Relaxed surfaces of Hg3SSe2 (C2)

Miller indices refer to the conventional cell with roughly a = 7.3 Å, b = 4.2 Å, c = 9.8 Å, beta = 90.2°. A slab's termination, or an adsorbate's site, needn't be the most stable one. Unless it was free, the lattice is the bulk crystal's, which may come from another functional.

A (100) slab (12 Hg, 4 S and 8 Se atoms), relaxed in r2SCAN+rVV10:
24
Lattice="4.2749 0 0 0 9.7021 0 0 0 28.9511" pbc="T T F"
Se 3.163 8.122 6.931
Hg 1.488 6.59 7.943
S 0.082 4.926 8.905
Hg 3.217 9.636 8.884
Hg 1.584 3.363 9.869
Se 3.21 1.656 10.683
Se 1.053 8.076 10.772
Hg 3.661 6.384 11.558
Hg 1.255 0.045 12.634
S 2.176 4.835 12.618
Hg 3.672 3.307 13.684
Se 3.227 8.061 14.422
Se 1.089 1.678 14.53
Hg 1.534 6.433 15.267
S 0.038 4.905 16.333
Hg 3.393 9.695 16.318
Hg 1.524 3.355 17.393
Se 3.19 1.663 18.179
Se 1.072 8.084 18.268
Hg 3.722 6.376 19.082
S 2.219 4.813 20.047
Hg 1.08 0.104 20.067
Hg 3.626 3.149 21.008
Se 1.025 1.618 22.02

A (110) slab (12 Hg, 4 S and 8 Se atoms), relaxed in r2SCAN+rVV10 with the first 10 atoms held:
24
Lattice="4.2511 0 0 -0.0858 9.7017 0 0 0 28.9353" pbc="T T F"
Hg 1.478 3.273 11.518
Se 4.167 1.622 12.57
Hg 3.283 6.396 12.585
Hg 1.37 9.677 13.716
S 0.979 4.822 14.46
Se 3.134 8.032 14.475
Hg 3.58 3.254 15.214
Se 2.018 1.603 16.266
Hg 1.134 6.377 16.28
Hg 3.471 9.658 17.411
S 1.005 4.971 7.051
Hg 3.626 3.473 7.906
Se 2.113 1.701 8.756
Hg 1.015 6.427 8.888
Hg 3.666 0.092 9.859
Se 1.002 8.111 10.695
S 3.126 4.846 10.786
S 3.08 4.75 18.25
Se 0.965 7.999 18.164
Hg 1.512 3.11 19.015
Hg 3.098 6.353 19.999
Se 4.216 1.499 20.111
Hg 1.367 9.408 21.021
Se 3.068 7.837 21.967

A (10-1) slab (15 Hg, 5 S and 10 Se atoms), relaxed in r2SCAN+rVV10:
30
Lattice="4.2749 0 0 0 12.1113 0 0 0 26.7752" pbc="T T F"
Se 3.052 2.427 6.287
Hg 1.547 4.243 7.072
S 0.018 5.998 7.526
Hg 1.398 7.931 7.684
Se 3.077 9.757 7.8
Hg 1.95 0.962 7.924
Se 0.925 0.072 9.998
Hg 3.251 9.828 10.305
Hg 3.698 2.002 10.519
S 2.128 3.798 10.492
Hg 3.601 5.681 10.544
Se 1.019 7.484 10.887
Se 3.199 10.066 12.826
Hg 1.506 11.869 13.222
S 0.023 1.656 13.388
Hg 1.217 7.712 13.388
Hg 1.506 3.554 13.553
Se 3.199 5.358 13.949
Se 1.019 7.94 15.889
Hg 3.601 9.743 16.231
Hg 3.698 1.31 16.256
S 2.128 11.626 16.283
Hg 3.251 5.596 16.471
Se 0.925 3.24 16.777
Hg 1.95 2.35 18.851
Se 3.077 5.667 18.975
Hg 1.398 7.492 19.091
S 0.018 9.426 19.249
Hg 1.547 11.181 19.704
Se 3.052 0.885 20.489

A (112) slab (15 Hg, 5 S and 10 Se atoms), relaxed in r2SCAN+rVV10 with the first 6 atoms held:
30
Lattice="4.2511 0 0 -0.0381 12.2262 0 0 0 26.8495" pbc="T T F"
Se 3.181 7.532 12.934
Hg 1.417 9.301 13.324
Hg 1.182 5.123 13.372
Se 4.129 11.306 13.407
Hg 1.478 1.031 13.567
S 3.129 2.735 13.915
Se 3.022 12.061 6.265
Hg 1.55 1.668 7.048
Se 4.229 3.558 7.465
Hg 1.473 5.51 7.816
Hg 1.938 10.614 7.929
S 3.103 7.214 8.051
Se 0.946 9.697 10.005
Se 2.072 1.31 10.428
Hg 3.217 7.309 10.431
Hg 3.649 11.618 10.489
Hg 3.633 3.257 10.566
S 1.018 4.959 10.988
Se 1.027 5.303 15.866
Hg 3.192 2.902 16.323
Hg 3.534 7.069 16.319
Hg 3.637 10.972 16.295
Se 2.005 9.073 16.361
S 0.878 0.591 16.811
Se 3.093 2.983 18.827
Hg 1.811 11.923 18.772
Hg 1.375 4.785 19.042
Se 4.157 6.792 19.364
Hg 1.452 8.708 19.714
S 2.842 10.533 20.347
